Relaxed structures: LiAuH2

A uniaxial stress strained LiAuH2 along [11-20]. Positive strain is tensile. Indices refer to the conventional cell of the ordered crystal (R-3m). The atoms and the rest of the lattice relaxed, so that the only stress is the imposed one.

LiAuH2 (R-3m), relaxed in vdW-DF2 (VASP):
{"group": "R-3m", "cell": {"a": 3.396, "c": 14.623}, "sites": [["Au", "3b", 0, 0, 0.5], ["H", "6c", 0, 0, 0.3851], ["Li", "3a", 0, 0, 0]]}

LiAuH2 (R-3m), relaxed in LDA (GPAW):
{"group": "R-3m", "cell": {"a": 3.093, "c": 14.09}, "sites": [["Au", "3b", 0, 0, 0.5], ["H", "6c", 0, 0, 0.3826], ["Li", "3a", 0, 0, 0]]}

LiAuH2 (R-3m), relaxed in PBEsol0 (our DFT code):
{"group": "R-3m", "cell": {"a": 3.158, "c": 14.258}, "sites": [["Au", "3b", 0, 0, 0.5], ["H", "6c", 0, 0, 0.3849], ["Li", "3a", 0, 0, 0]]}

LiAuH2 (R-3m), relaxed in PBEsol+D3 (SIESTA):
{"group": "R-3m", "cell": {"a": 3.085, "c": 13.774}, "sites": [["Au", "3b", 0, 0, 0.5], ["H", "6c", 0, 0, 0.3804], ["Li", "3a", 0, 0, 0]]}

LiAuH2 (R-3m), -1% uniaxial strain along [11-20], relaxed in HSE06 (our DFT code):
{"group": "C2/m", "cell": {"a": 5.615, "b": 3.199, "c": 5.144, "beta": 111.32}, "sites": [["Au", "2d", 0, 0.5, 0.5], ["H", "4i", 0.1153, 0.5, 0.8437], ["Li", "2a", 0, 0, 0]]}

LiAuH2 (R-3m), -1% uniaxial strain along [11-20], relaxed in PBEsol (VASP):
{"group": "C2/m", "cell": {"a": 5.451, "b": 3.102, "c": 5.066, "beta": 111.06}, "sites": [["Au", "2d", 0, 0.5, 0.5], ["H", "4i", 0.1175, 0.5, 0.8487], ["Li", "2a", 0, 0, 0]]}

LiAuH2 (R-3m), -1% uniaxial strain along [11-20], relaxed in r2SCAN (our DFT code):
{"group": "C2/m", "cell": {"a": 5.589, "b": 3.182, "c": 5.137, "beta": 111.25}, "sites": [["Au", "2d", 0, 0.5, 0.5], ["H", "4i", 0.1152, 0.5, 0.8432], ["Li", "2a", 0, 0, 0]]}

LiAuH2 (R-3m), -1% uniaxial strain along [11-20], relaxed in vdW-DF2 (VASP):
{"group": "C2/m", "cell": {"a": 5.905, "b": 3.362, "c": 5.259, "beta": 111.87}, "sites": [["Au", "2d", 0, 0.5, 0.5], ["H", "4i", 0.1147, 0.5, 0.8444], ["Li", "2a", 0, 0, 0]]}

LiAuH2 (R-3m), -1% uniaxial strain along [11-20], relaxed in LDA (GPAW):
{"group": "C2/m", "cell": {"a": 5.385, "b": 3.063, "c": 5.034, "beta": 110.94}, "sites": [["Au", "2d", 0, 0.5, 0.5], ["H", "4i", 0.1186, 0.5, 0.8518], ["Li", "2a", 0, 0, 0]]}

LiAuH2 (R-3m), -1% uniaxial strain along [11-20], relaxed in PBEsol0 (our DFT code):
{"group": "C2/m", "cell": {"a": 5.491, "b": 3.127, "c": 5.098, "beta": 111.05}, "sites": [["Au", "2d", 0, 0.5, 0.5], ["H", "4i", 0.116, 0.5, 0.8451], ["Li", "2a", 0, 0, 0]]}

LiAuH2 (R-3m), -1% uniaxial strain along [11-20], relaxed in PBEsol+D3 (SIESTA):
{"group": "C2/m", "cell": {"a": 5.367, "b": 3.054, "c": 4.935, "beta": 111.36}, "sites": [["Au", "2d", 0, 0.5, 0.5], ["H", "4i", 0.1208, 0.5, 0.8584], ["Li", "2a", 0, 0, 0]]}

LiAuH2 (R-3m), -2% uniaxial strain along [11-20], relaxed in HSE06 (our DFT code):
{"group": "C2/m", "cell": {"a": 5.634, "b": 3.166, "c": 5.151, "beta": 111.34}, "sites": [["Au", "2d", 0, 0.5, 0.5], ["H", "4i", 0.1159, 0.5, 0.8433], ["Li", "2a", 0, 0, 0]]}

LiAuH2 (R-3m), -2% uniaxial strain along [11-20], relaxed in PBEsol (VASP):
{"group": "C2/m", "cell": {"a": 5.475, "b": 3.071, "c": 5.076, "beta": 111.17}, "sites": [["Au", "2d", 0, 0.5, 0.5], ["H", "4i", 0.1186, 0.5, 0.8483], ["Li", "2a", 0, 0, 0]]}

LiAuH2 (R-3m), -2% uniaxial strain along [11-20], relaxed in r2SCAN (our DFT code):
{"group": "C2/m", "cell": {"a": 5.61, "b": 3.15, "c": 5.145, "beta": 111.29}, "sites": [["Au", "2d", 0, 0.5, 0.5], ["H", "4i", 0.1158, 0.5, 0.8428], ["Li", "2a", 0, 0, 0]]}

LiAuH2 (R-3m), -2% uniaxial strain along [11-20], relaxed in vdW-DF2 (VASP):
{"group": "C2/m", "cell": {"a": 5.928, "b": 3.328, "c": 5.263, "beta": 111.81}, "sites": [["Au", "2d", 0, 0.5, 0.5], ["H", "4i", 0.1144, 0.5, 0.844], ["Li", "2a", 0, 0, 0]]}

LiAuH2 (R-3m), -2% uniaxial strain along [11-20], relaxed in LDA (GPAW):
{"group": "C2/m", "cell": {"a": 5.412, "b": 3.032, "c": 5.044, "beta": 111.07}, "sites": [["Au", "2d", 0, 0.5, 0.5], ["H", "4i", 0.1198, 0.5, 0.8514], ["Li", "2a", 0, 0, 0]]}

LiAuH2 (R-3m), -2% uniaxial strain along [11-20], relaxed in PBEsol0 (our DFT code):
{"group": "C2/m", "cell": {"a": 5.512, "b": 3.095, "c": 5.107, "beta": 111.11}, "sites": [["Au", "2d", 0, 0.5, 0.5], ["H", "4i", 0.1168, 0.5, 0.8447], ["Li", "2a", 0, 0, 0]]}

LiAuH2 (R-3m), -2% uniaxial strain along [11-20], relaxed in PBEsol+D3 (SIESTA):
{"group": "C2/m", "cell": {"a": 5.391, "b": 3.023, "c": 4.945, "beta": 111.51}, "sites": [["Au", "2d", 0, 0.5, 0.5], ["H", "4i", 0.1219, 0.5, 0.858], ["Li", "2a", 0, 0, 0]]}

LiAuH2 (R-3m), -3% uniaxial strain along [11-20], relaxed in HSE06 (our DFT code):
{"group": "C2/m", "cell": {"a": 5.652, "b": 3.134, "c": 5.158, "beta": 111.36}, "sites": [["Au", "2d", 0, 0.5, 0.5], ["H", "4i", 0.1165, 0.5, 0.8429], ["Li", "2a", 0, 0, 0]]}

LiAuH2 (R-3m), -3% uniaxial strain along [11-20], relaxed in PBEsol (VASP):
{"group": "C2/m", "cell": {"a": 5.501, "b": 3.039, "c": 5.085, "beta": 111.29}, "sites": [["Au", "2d", 0, 0.5, 0.5], ["H", "4i", 0.1196, 0.5, 0.848], ["Li", "2a", 0, 0, 0]]}

LiAuH2 (R-3m), -3% uniaxial strain along [11-20], relaxed in r2SCAN (our DFT code):
{"group": "C2/m", "cell": {"a": 5.632, "b": 3.118, "c": 5.152, "beta": 111.33}, "sites": [["Au", "2d", 0, 0.5, 0.5], ["H", "4i", 0.1165, 0.5, 0.8424], ["Li", "2a", 0, 0, 0]]}

LiAuH2 (R-3m), -3% uniaxial strain along [11-20], relaxed in vdW-DF2 (VASP):
{"group": "C2/m", "cell": {"a": 5.956, "b": 3.294, "c": 5.268, "beta": 111.74}, "sites": [["Au", "2d", 0, 0.5, 0.5], ["H", "4i", 0.1138, 0.5, 0.8436], ["Li", "2a", 0, 0, 0]]}

LiAuH2 (R-3m), -3% uniaxial strain along [11-20], relaxed in LDA (GPAW):
{"group": "C2/m", "cell": {"a": 5.44, "b": 3.001, "c": 5.053, "beta": 111.18}, "sites": [["Au", "2d", 0, 0.5, 0.5], ["H", "4i", 0.1211, 0.5, 0.8511], ["Li", "2a", 0, 0, 0]]}

LiAuH2 (R-3m), -3% uniaxial strain along [11-20], relaxed in PBEsol0 (our DFT code):
{"group": "C2/m", "cell": {"a": 5.532, "b": 3.063, "c": 5.115, "beta": 111.17}, "sites": [["Au", "2d", 0, 0.5, 0.5], ["H", "4i", 0.1177, 0.5, 0.8443], ["Li", "2a", 0, 0, 0]]}

LiAuH2 (R-3m), -3% uniaxial strain along [11-20], relaxed in PBEsol+D3 (SIESTA):
{"group": "C2/m", "cell": {"a": 5.414, "b": 2.992, "c": 4.955, "beta": 111.65}, "sites": [["Au", "2d", 0, 0.5, 0.5], ["H", "4i", 0.1232, 0.5, 0.8576], ["Li", "2a", 0, 0, 0]]}

LiAuH2 (R-3m), -3% uniaxial strain along [11-20], other dimensions held, relaxed in HSE06 (our DFT code):
{"group": "C2/m", "cell": {"a": 5.596, "b": 3.134, "c": 5.137, "beta": 111.29}, "sites": [["Au", "2d", 0, 0.5, 0.5], ["H", "4i", 0.1164, 0.5, 0.844], ["Li", "2a", 0, 0, 0]]}

LiAuH2 (R-3m), -3% uniaxial strain along [11-20], other dimensions held, relaxed in PBEsol (VASP):
{"group": "C2/m", "cell": {"a": 5.427, "b": 3.039, "c": 5.056, "beta": 110.96}, "sites": [["Au", "2d", 0, 0.5, 0.5], ["H", "4i", 0.1191, 0.5, 0.849], ["Li", "2a", 0, 0, 0]]}

LiAuH2 (R-3m), -3% uniaxial strain along [11-20], other dimensions held, relaxed in r2SCAN (our DFT code):
{"group": "C2/m", "cell": {"a": 5.568, "b": 3.118, "c": 5.13, "beta": 111.21}, "sites": [["Au", "2d", 0, 0.5, 0.5], ["H", "4i", 0.1163, 0.5, 0.8434], ["Li", "2a", 0, 0, 0]]}

LiAuH2 (R-3m), -3% uniaxial strain along [11-20], other dimensions held, relaxed in vdW-DF2 (VASP):
{"group": "C2/m", "cell": {"a": 5.883, "b": 3.294, "c": 5.254, "beta": 111.91}, "sites": [["Au", "2d", 0, 0.5, 0.5], ["H", "4i", 0.1146, 0.5, 0.8447], ["Li", "2a", 0, 0, 0]]}

LiAuH2 (R-3m), -3% uniaxial strain along [11-20], other dimensions held, relaxed in LDA (GPAW):
{"group": "C2/m", "cell": {"a": 5.358, "b": 3.001, "c": 5.024, "beta": 110.82}, "sites": [["Au", "2d", 0, 0.5, 0.5], ["H", "4i", 0.1204, 0.5, 0.8521], ["Li", "2a", 0, 0, 0]]}

LiAuH2 (R-3m), -3% uniaxial strain along [11-20], other dimensions held, relaxed in PBEsol0 (our DFT code):
{"group": "C2/m", "cell": {"a": 5.47, "b": 3.063, "c": 5.09, "beta": 110.99}, "sites": [["Au", "2d", 0, 0.5, 0.5], ["H", "4i", 0.1174, 0.5, 0.8453], ["Li", "2a", 0, 0, 0]]}

LiAuH2 (R-3m), -3% uniaxial strain along [11-20], other dimensions held, relaxed in PBEsol+D3 (SIESTA):
{"group": "C2/m", "cell": {"a": 5.343, "b": 2.992, "c": 4.926, "beta": 111.2}, "sites": [["Au", "2d", 0, 0.5, 0.5], ["H", "4i", 0.1225, 0.5, 0.8585], ["Li", "2a", 0, 0, 0]]}
